Relaxed crystal structures

FeO2 (I-42d), relaxed in r2SCAN+U:
{"group": "I-42d", "cell": {"a": 5.663, "c": 5.497}, "sites": [["Fe", "4a", 0, 0, 0], ["O", "8d", 0.1463, 0.25, 0.125]]}

Fe7O11 (C2/c), relaxed in r2SCAN+U:
{"group": "C2/c", "cell": {"a": 27.564, "b": 5.028, "c": 5.404, "beta": 103.55}, "sites": [["Fe", "4c", 0.25, 0.25, 0], ["Fe", "8f", 0.3328, 0.246, 0.7538], ["Fe", "8f", 0.3908, 0.2541, 0.2755], ["Fe", "8f", 0.4705, 0.2496, 0.9905], ["O", "8f", 0.27, 0.5838, 0.2308], ["O", "8f", 0.3182, 0.1009, 0.089], ["O", "8f", 0.3635, 0.5583, 0.0231], ["O", "8f", 0.4033, 0.096, 0.9347], ["O", "8f", 0.458, 0.5982, 0.8319], ["O", "4e", 0, 0.4446, 0.25]]}

Fe5O8 (C2/m), relaxed in r2SCAN+U:
{"group": "C2/m", "cell": {"a": 10.09, "b": 5.842, "c": 5.81, "beta": 123.61}, "sites": [["Fe", "2c", 0, 0, 0.5], ["Fe", "4e", 0.25, 0.25, 0], ["Fe", "4i", 0.3814, 0, 0.6129], ["O", "4i", 0.252, 0, 0.7576], ["O", "4i", 0.2564, 0, 0.2331], ["O", "8j", 0.0117, 0.2343, 0.7358]]}
